Relaxed crystal structures

RbI2Cl (P4/mmm), relaxed in rev-vdW-DF2:
{"group": "P4/mmm", "cell": {"a": 4.557, "c": 8.871}, "sites": [["Rb", "1a", 0, 0, 0], ["I", "2h", 0.5, 0.5, 0.344], ["Cl", "1c", 0.5, 0.5, 0]]}

RbI (Fm-3m), relaxed in rev-vdW-DF2:
{"group": "Fm-3m", "cell": {"a": 7.319}, "sites": [["Rb", "4a", 0, 0, 0], ["I", "4b", 0.5, 0.5, 0.5]]}

RbI (F-43m), relaxed in rev-vdW-DF2:
{"group": "F-43m", "cell": {"a": 8.213}, "sites": [["Rb", "4a", 0, 0, 0], ["I", "4c", 0.25, 0.25, 0.25]]}

Rb3I (Pm-3m), relaxed in rev-vdW-DF2:
{"group": "Pm-3m", "cell": {"a": 7.249}, "sites": [["I", "1a", 0, 0, 0], ["Rb", "3d", 0.5, 0, 0]]}

RbI (P63/mmc), relaxed in rev-vdW-DF2:
{"group": "P6_3/mmc", "cell": {"a": 6.237, "c": 7.302}, "sites": [["Rb", "2c", "1/3", "2/3", 0.25], ["I", "2d", "1/3", "2/3", 0.75]]}

RbI (I4/mcm), relaxed in rev-vdW-DF2:
{"group": "I4/mcm", "cell": {"a": 12.342, "c": 7.287}, "sites": [["Rb", "8h", 0.1459, 0.6459, 0], ["I", "8h", 0.3524, 0.8524, 0]]}

Rb3I2 (R32), relaxed in rev-vdW-DF2:
{"group": "R32", "cell": {"a": 8.862, "c": 26.387}, "sites": [["Rb", "9d", 0.3267, 0, 0], ["Rb", "9e", 0.6718, 0, 0.5], ["I", "6c", 0, 0, 0.245], ["I", "6c", 0, 0, 0.4161]]}

RbI (I4/m), relaxed in rev-vdW-DF2:
{"group": "I4/m", "cell": {"a": 14.139, "c": 4.953}, "sites": [["Rb", "8h", 0.095, 0.2274, 0], ["I", "8h", 0.2282, 0.0913, 0.5]]}

Rb7I5 (R3m), relaxed in rev-vdW-DF2:
{"group": "R3m", "cell": {"a": 10.304, "c": 25.63}, "sites": [["I", "3a", 0, 0, 0], ["I", "9b", 0.4993, 0.5007, 1.0126], ["I", "3a", 0, 0, 0.5068], ["Rb", "3a", 0, 0, 0.2609], ["Rb", "9b", 0.1621, 0.8379, 0.0917], ["Rb", "9b", 0.8244, 0.1756, 0.9302]]}
